Relaxed structures from a DFT study of N on O's site in amorphous In-Ga-Zn oxide (In:Ga:Zn = 3:1:2)

They can include metastable forms and reference structures, such as a clean host or a free molecule. Learned potentials proposed many of the starting structures, and made any amorphous part.

A periodic cell (Ga12In36NO95Zn24, charge -1), relaxed in HSE06:
168
Lattice="13.0442 0 0 0 13.0442 0 0 0 13.0442" pbc="T T T"
O 11.748 10.004 0.109
O 3.43 0.091 0.269
O 5.932 1.525 0.275
O 8.915 9.631 0.255
O 8.982 1.693 0.471
In 2.284 11.354 0.6
O 1.217 8.011 0.746
Ga 12.213 1.393 0.788
O 9.623 4.293 0.822
O 0.943 1.672 0.93
In 7.562 0.251 0.963
O 6.203 4.513 1.117
O 8.227 6.883 1.082
In 10.246 11.22 1.081
O 3.599 5.692 1.251
O 11.707 12.754 1.263
Ga 7.954 8.642 1.459
O 6.107 8.994 1.465
O 3.467 2.486 1.617
Zn 5.209 7.105 1.636
O 4.218 11.217 1.65
In 10.1 6.087 1.773
In 12.766 9.068 1.808
Ga 9.6 2.776 1.853
In 4.594 0.648 2.004
O 8.65 11.974 2.136
O 11.391 2.389 2.209
Zn 4.335 4.125 2.201
In 2.189 6.951 2.256
O 1.142 11.007 2.316
O 11.218 7.73 2.382
O 6.462 0.457 2.842
In 1.854 1.894 2.836
O 11.33 10.396 2.795
O 3.816 8.082 2.888
In 7.124 4.731 2.974
O 8.296 2.928 3.054
In 4.758 9.902 3.092
In 12.436 12.116 3.104
O 8.397 9.059 3.182
O 0.87 3.638 3.361
O 5.861 6.503 3.424
Ga 12.061 3.563 3.542
O 0.754 8.005 3.496
N 11.075 5.119 3.575
O 5.528 3.548 3.667
O 8.543 6.013 3.701
O 0.76 0.427 3.832
O 3.395 0.621 3.795
O 2.81 5.619 3.851
In 7.793 11.622 3.947
Zn 2.298 12.003 3.862
Zn 10.194 9.374 4.036
In 12.118 6.85 4.148
In 7.345 7.668 4.321
In 7.044 1.913 4.417
O 6.092 10.625 4.429
O 3.304 10.464 4.52
Ga 1.72 4.482 4.796
Zn 1.823 9.173 4.756
O 11.411 12.692 4.802
In 4.133 6.946 4.872
Zn 9.487 4.865 4.981
O 8.02 0.2 5.236
O 12.022 2.919 5.29
O 11.388 8.441 5.315
O 9.186 10.632 5.285
Zn 4.768 3.893 5.411
O 2.871 3.238 5.501
O 7.986 3.619 5.579
In 12.624 1.036 5.721
O 0.451 5.44 5.765
O 5.458 8.311 5.764
O 0.93 10.675 5.766
O 2.576 7.871 5.927
O 5.54 2.105 6.043
In 3.489 1.286 6.095
O 8.056 7.836 6.169
In 4.723 10.315 6.194
O 4.947 5.578 6.396
In 10.266 12.146 6.39
O 1.399 0.587 6.551
Zn 12.065 4.344 6.636
O 10.466 5.606 6.638
Zn 12.552 9.639 6.591
O 3.641 12.191 6.696
Zn 1.217 6.913 6.888
Ga 1.764 11.831 6.91
Zn 10.849 7.511 7.013
In 8.221 9.73 7.02
Zn 7.366 12.679 6.961
O 6.412 11.065 7.247
In 7.099 3.138 7.347
O 11.118 0.806 7.356
In 6.378 7.147 7.398
O 12.775 7.985 7.622
O 11.822 11.123 7.653
O 7.835 1.232 7.884
O 9.064 11.495 7.957
Zn 10.037 2.18 8.119
O 9.799 8.684 8.106
Zn 4.069 5.363 8.174
O 3.619 1.492 8.301
Ga 9.794 5.116 8.33
O 8.032 6.134 8.305
O 4.101 9.775 8.255
O 11.414 3.761 8.388
O 2.298 6.436 8.422
Zn 3.683 12.664 8.646
O 8.78 3.604 8.65
O 7.144 8.761 8.68
Zn 12.479 12.693 8.727
O 5.926 4.065 8.786
Zn 3.302 8.084 8.778
O 1.668 11.825 8.758
O 4.997 6.971 9.074
O 3.074 3.996 9.173
In 10.501 10.373 9.185
O 0.096 1.319 9.321
In 5.849 10.393 9.27
Ga 8.662 7.679 9.433
In 1.959 2.099 9.466
Zn 0.076 8.124 9.538
O 10.227 6.436 9.604
In 7.735 0.663 9.817
Zn 7.334 4.982 9.832
In 4.672 2.908 9.966
In 1.69 5.352 10.14
O 7.252 11.772 10.051
O 1.891 8.765 10.159
In 12.14 2.853 10.254
O 4.293 11.809 10.261
In 2.447 10.73 10.418
O 11.373 12.069 10.368
O 9.497 1.493 10.489
O 12.973 6.401 10.468
O 11.901 9.343 10.469
O 6.048 1.484 10.577
O 9.167 9.304 10.597
O 0.96 3.51 10.744
O 7.651 6.725 10.83
Zn 5.879 7.574 10.755
Ga 11.307 5.938 11.038
O 3.262 1.615 11.09
O 10.908 4.165 11.188
O 6.092 9.491 11.26
Ga 10.486 0.228 11.455
Zn 12.547 10.879 11.545
O 2.79 6.355 11.566
O 7.511 4.032 11.712
In 7.924 10.685 11.668
In 4.901 0.209 11.762
O 4.689 3.961 11.873
O 1.204 11.588 11.869
In 9.37 3.156 12.031
O 11.561 1.589 12.115
Zn 2.114 8.115 12.065
In 10.532 8.679 12.066
O 3.223 9.838 12.398
O 9.338 12.177 12.376
Ga 4.119 5.591 12.506
O 5.487 6.83 12.626
O 10.803 6.764 12.592
Zn 7.381 5.973 12.662
Ga 6.156 3.278 12.801
O 6.394 11.897 12.786
Zn 2.504 1.848 12.855
In 5.162 10.154 13.024
